Relaxed crystal structures

ThRhSi (I41md), relaxed in r2SCAN:
{"group": "I4_1md", "cell": {"a": 4.176, "c": 14.347}, "sites": [["Th", "4a", 0, 0, 0], ["Rh", "4a", 0, 0, 0.5911], ["Si", "4a", 0, 0, 0.4224]]}

ThRh3 (Pm-3m), relaxed in PBEsol:
{"group": "Pm-3m", "cell": {"a": 4.068}, "sites": [["Th", "1a", 0, 0, 0], ["Rh", "3c", 0, 0.5, 0.5]]}

ThRhH3 (Pm-3m), relaxed in r2SCAN:
{"group": "Pm-3m", "cell": {"a": 3.755}, "sites": [["Th", "1a", 0, 0, 0], ["Rh", "1b", 0.5, 0.5, 0.5], ["H", "3c", 0, 0.5, 0.5]]}

ThRhH6 (R-3m), relaxed in r2SCAN:
{"group": "R-3m", "cell": {"a": 6.308, "c": 6.263}, "sites": [["Th", "3b", 0, 0, 0.5], ["Rh", "3a", 0, 0, 0], ["H", "18h", 0.118, -0.118, 0.1749]]}

ThRhH6 (R-3m), relaxed in r2SCAN:
{"group": "R-3m", "cell": {"a": 4.497, "c": 11.878}, "sites": [["Th", "3b", 0, 0, 0.5], ["Rh", "3a", 0, 0, 0], ["H", "18h", -0.1784, 0.1784, 0.078]]}

ThRhH6 (F-43m), relaxed in r2SCAN:
{"group": "F-43m", "cell": {"a": 6.985}, "sites": [["Th", "4c", 0.25, 0.25, 0.25], ["Rh", "4a", 0, 0, 0], ["H", "24f", 0.2431, 0, 0]]}

ThRhC2 (Amm2), relaxed in r2SCAN:
{"group": "Amm2", "cell": {"a": 3.776, "b": 4.719, "c": 6.528}, "sites": [["Th", "2a", 0, 0, 0], ["Rh", "2b", 0.5, 0, 0.6106], ["C", "4e", 0.5, 0.147, 0.3046]]}

ThRh2Si2 (I4/mmm), relaxed in r2SCAN:
{"group": "I4/mmm", "cell": {"a": 4.107, "c": 10.106}, "sites": [["Th", "2a", 0, 0, 0], ["Rh", "4d", 0, 0.5, 0.25], ["Si", "4e", 0, 0, 0.3779]]}

ThRhH5 (P-6m2), relaxed in r2SCAN:
{"group": "P-6m2", "cell": {"a": 4.04, "c": 4.254}, "sites": [["Th", "1a", 0, 0, 0], ["Rh", "1d", "1/3", "2/3", 0.5], ["H", "3k", 0.8296, 0.1704, 0.5], ["H", "1c", "1/3", "2/3", 0], ["H", "1e", "2/3", "1/3", 0]]}

ThRhGe3 (I4mm), relaxed in r2SCAN:
{"group": "I4mm", "cell": {"a": 4.439, "c": 9.847}, "sites": [["Th", "2a", 0, 0, 0], ["Rh", "2a", 0, 0, 0.3353], ["Ge", "2a", 0, 0, 0.5788], ["Ge", "4b", 0, 0.5, 0.2341]]}

ThRhH6 (R-3m), relaxed in PBEsol:
{"group": "R-3m", "cell": {"a": 4.473, "c": 11.411}, "sites": [["Th", "3b", 0, 0, 0.5], ["Rh", "3a", 0, 0, 0], ["H", "18h", -0.1851, 0.1851, 0.0769]]}
